Relaxed structures: Fm-3m Ag(100) on Fm-3m TiN(100)

1 cell of Ag(100) on 1 of TiN(100), with [01-1] along [011]; the film is strained by +3.7% and +3.7% in the plane and −5.1% along its normal. The learned potential PET-MAD placed the film on the substrate, for up to three pairs of terminations. DFT then relaxed up to 6 Å on each side of the interface, with the rest of the substrate held and the rest of the film rigid, and the same atoms of each slab alone.

The interface (6 Ag, 6 N and 6 Ti atoms), relaxed in r2SCAN+rVV10:
18
Lattice="2.9929 0 0 0 2.9929 0 0 0 35.84" pbc="T T F"
N 0.001 2.993 6.63
Ti 1.496 1.494 6.812
N 1.496 1.495 8.793
Ti 2.991 2.991 8.813
Ti 1.494 1.496 10.893
N 2.992 2.992 10.923
N 1.494 1.496 12.989
Ti 2.99 2.992 13.023
Ti 1.493 1.496 15.081
N 2.99 2.992 15.151
Ti 2.989 2.992 17.149
N 1.492 1.496 17.222
Ag 1.485 1.496 19.591
Ag 2.981 2.993 21.484
Ag 1.484 1.496 23.418
Ag 2.98 2.993 25.358
Ag 1.481 1.495 27.303
Ag 2.976 0 29.197

The slab of Fm-3m TiN(100) alone (6 N and 6 Ti atoms), relaxed in r2SCAN+rVV10:
12
Lattice="2.9929 0 0 0 2.9929 0 0 0 24" pbc="T T F"
N 0.001 2.993 6.663
Ti 1.496 1.494 6.845
N 1.496 1.495 8.826
Ti 2.991 2.991 8.846
Ti 1.494 1.496 10.926
N 2.992 2.992 10.956
N 1.495 1.496 13.017
Ti 2.991 2.992 13.065
Ti 1.494 1.496 15.102
N 2.991 2.992 15.167
Ti 2.991 2.992 17.134
N 1.494 1.496 17.302

The strained slab of Fm-3m Ag(100) alone (6 Ag atoms), relaxed in r2SCAN+rVV10:
6
Lattice="2.9929 0 0 0 2.9929 0 0 0 23.04" pbc="T T F"
Ag 1.478 1.495 6.723
Ag 2.975 2.991 8.6
Ag 1.479 1.495 10.537
Ag 2.976 2.991 12.483
Ag 1.478 1.494 14.428
Ag 2.972 2.992 16.321
